Relaxed crystal structures

Ba2SnGeO6 (P-3m1), relaxed in r2SCAN:
{"group": "P-3m1", "cell": {"a": 5.842, "c": 5.231}, "sites": [["Ba", "2d", "1/3", "2/3", 0.3165], ["Sn", "1a", 0, 0, 0], ["Ge", "1b", 0, 0, 0.5], ["O", "6i", 0.1493, 0.8507, 0.7271]]}

Ba2SnGeO6 (Pnma), relaxed in r2SCAN:
{"group": "Pnma", "cell": {"a": 9.614, "b": 6.138, "c": 10.912}, "sites": [["Ba", "4c", 0.6133, 0.25, 0.162], ["Ba", "4c", 0.6775, 0.25, 0.7942], ["Sn", "4a", 0, 0, 0], ["Ge", "4c", 0.3067, 0.25, 0.0083], ["O", "4c", 0.0264, 0.25, 0.1172], ["O", "4c", 0.9585, 0.25, 0.8737], ["O", "4c", 0.3331, 0.25, 0.1659], ["O", "4c", 0.4659, 0.25, 0.9292], ["O", "8d", 0.2149, 0.0188, 0.9531]]}

Ba2SnGeO6 (P21/c), relaxed in r2SCAN:
{"group": "P2_1/c", "cell": {"a": 6.209, "b": 9.568, "c": 11.763, "beta": 112.96}, "sites": [["Ba", "4e", 0.055, 0.1784, 0.2989], ["Ba", "4e", 0.417, 0.1162, 0.6661], ["Sn", "2a", 0, 0, 0], ["Sn", "2b", 0.5, 0, 0], ["Ge", "4e", 0.2554, 0.691, 0.0115], ["O", "4e", 0.0176, 0.2193, 0.0468], ["O", "4e", 0.157, 0.0336, 0.8722], ["O", "4e", 0.2215, 0.5349, 0.9286], ["O", "4e", 0.3334, 0.5171, 0.6204], ["O", "4e", 0.3414, 0.6615, 0.1691], ["O", "4e", 0.4696, 0.7167, 0.4778]]}

Ba2SnGeO6 (P63/mmc), relaxed in r2SCAN:
{"group": "P6_3/mmc", "cell": {"a": 5.752, "c": 18.766}, "sites": [["Ba", "2a", 0, 0, 0], ["Ba", "4f", "1/3", "2/3", 0.1367], ["Ba", "2d", "2/3", "1/3", 0.25], ["Sn", "4f", "2/3", "1/3", 0.0625], ["Ge", "4e", 0, 0, 0.181], ["O", "6g", 0.5, 0, 0], ["O", "12k", 0.8386, 0.6772, 0.1268], ["O", "6h", 0.1453, 0.2906, 0.25]]}

Ba2SnGeO6 (R-3m), relaxed in r2SCAN:
{"group": "R-3m", "cell": {"a": 5.685, "c": 27.897}, "sites": [["Ba", "3a", 0, 0, 0], ["Ba", "3b", 0, 0, 0.5], ["Ba", "6c", 0, 0, 0.2474], ["Sn", "6c", 0, 0, 0.3769], ["Ge", "6c", 0, 0, 0.126], ["O", "9e", 0.5, 0, 0], ["O", "9d", 0.5, 0, 0.5], ["O", "18h", 0.5073, 0.4927, 0.247]]}

Ba2SnGeO6 (R-3m), relaxed in r2SCAN:
{"group": "R-3m", "cell": {"a": 5.771, "c": 42.504}, "sites": [["Ba", "6c", "2/3", "1/3", 0.0241], ["Ba", "6c", "1/3", "2/3", 0.0783], ["Ba", "6c", 0, 0, 0.1392], ["Sn", "6c", "2/3", "1/3", 0.1105], ["Sn", "3b", 0, 0, 0.5], ["Ge", "3a", 0, 0, 0], ["Ge", "6c", 0, 0, 0.0598], ["O", "18h", 0.1458, 0.2916, 0.0287], ["O", "18h", 0.8384, 0.6768, 0.0826], ["O", "18h", 0.5001, 0.4999, 0.1384]]}

Ba2SnGeO6 (R-3m), relaxed in r2SCAN:
{"group": "R-3m", "cell": {"a": 5.792, "c": 100.6}, "sites": [["Ba", "6c", "1/3", "2/3", 0.012], ["Ba", "6c", "2/3", "1/3", 0.036], ["Ba", "6c", "1/3", "2/3", 0.0586], ["Ba", "6c", "2/3", "1/3", 0.0814], ["Ba", "6c", 0, 0, 0.1075], ["Ba", "6c", "1/3", "2/3", 0.131], ["Ba", "6c", "2/3", "1/3", 0.1547], ["Sn", "6c", "1/3", "2/3", 0.0953], ["Sn", "6c", "2/3", "1/3", 0.1188], ["Sn", "6c", 0, 0, 0.1428], ["Sn", "3b", 0, 0, 0.5], ["Ge", "3a", 0, 0, 0], ["Ge", "6c", 0, 0, 0.0245], ["Ge", "6c", 0, 0, 0.0491], ["Ge", "6c", 0, 0, 0.0742], ["O", "18h", 0.8538, 0.7076, 0.0122], ["O", "18h", 0.1461, 0.2922, 0.0365], ["O", "18h", 0.8544, 0.7088, 0.0608], ["O", "18h", 0.1616, 0.3232, 0.0836], ["O", "18h", 0.4995, 0.5005, 0.1071], ["O", "18h", 0.8331, 0.6662, 0.1309], ["O", "18h", 0.1667, 0.3334, 0.1548]]}

Ba2SnGeO6 (P212121), relaxed in r2SCAN:
{"group": "P2_12_12_1", "cell": {"a": 9.633, "b": 6.138, "c": 10.834}, "sites": [["Ba", "4a", 0.6119, 0.2867, 0.4192], ["Ba", "4a", 0.6737, 0.2672, 0.0493], ["Sn", "4a", -0.0043, 0.0936, 0.2488], ["Ge", "4a", 0.3066, 0.3194, 0.2598], ["O", "4a", 0.0201, 0.3416, 0.3702], ["O", "4a", 0.9634, 0.3501, 0.1209], ["O", "4a", 0.3339, 0.2999, 0.4182], ["O", "4a", 0.4629, 0.3433, 0.1782], ["O", "4a", 0.2115, 0.1013, 0.1956], ["O", "4a", 0.2205, 0.5708, 0.2281]]}

Ba2SnGeO6 (R-3m), relaxed in r2SCAN:
{"group": "R-3m", "cell": {"a": 5.772, "c": 84.945}, "sites": [["Ba", "6c", "2/3", "1/3", 0.0164], ["Ba", "6c", 0, 0, 0.0431], ["Ba", "6c", "2/3", "1/3", 0.0671], ["Ba", "6c", 0, 0, 0.0941], ["Ba", "6c", "1/3", "2/3", 0.1247], ["Ba", "6c", "2/3", "1/3", 0.1526], ["Sn", "3a", 0, 0, 0], ["Sn", "6c", "2/3", "1/3", 0.1103], ["Sn", "6c", 0, 0, 0.1382], ["Sn", "3b", 0, 0, 0.5], ["Ge", "6c", "1/3", "2/3", 0.0249], ["Ge", "6c", "1/3", "2/3", 0.055], ["Ge", "6c", "1/3", "2/3", 0.0849], ["O", "18h", 0.1715, 0.343, 0.0137], ["O", "18h", 0.4791, 0.9582, 0.0406], ["O", "18h", 0.1875, 0.375, 0.0694], ["O", "18h", 0.4949, 0.9898, 0.0963], ["O", "18h", 0.833, 0.666, 0.1242], ["O", "18h", 0.1664, 0.3328, 0.1525]]}

Ba2SnGeO6 (R-3m), relaxed in r2SCAN:
{"group": "R-3m", "cell": {"a": 5.752, "c": 112.47}, "sites": [["Ba", "6c", "1/3", "2/3", 0.0121], ["Ba", "6c", 0, 0, 0.0309], ["Ba", "6c", "1/3", "2/3", 0.0498], ["Ba", "6c", "2/3", "1/3", 0.074], ["Ba", "6c", 0, 0, 0.0929], ["Ba", "6c", "2/3", "1/3", 0.1118], ["Ba", "6c", "1/3", "2/3", 0.1347], ["Ba", "6c", 0, 0, 0.1561], ["Sn", "3a", 0, 0, 0], ["Sn", "6c", 0, 0, 0.0619], ["Sn", "6c", 0, 0, 0.124], ["Sn", "6c", "2/3", "1/3", 0.1452], ["Sn", "3b", 0, 0, 0.5], ["Ge", "6c", "2/3", "1/3", 0.0194], ["Ge", "6c", "2/3", "1/3", 0.0425], ["Ge", "6c", "1/3", "2/3", 0.0812], ["Ge", "6c", "1/3", "2/3", 0.1043], ["O", "18h", 0.8279, 0.6558, 0.0104], ["O", "18h", 0.5216, 0.0432, 0.0309], ["O", "18h", 0.8279, 0.6558, 0.0515], ["O", "18h", 0.1721, 0.3442, 0.0723], ["O", "18h", 0.4785, 0.957, 0.0928], ["O", "18h", 0.1721, 0.3442, 0.1134], ["O", "18h", 0.8335, 0.667, 0.1345], ["O", "18h", 0.5002, 0.4998, 0.156]]}
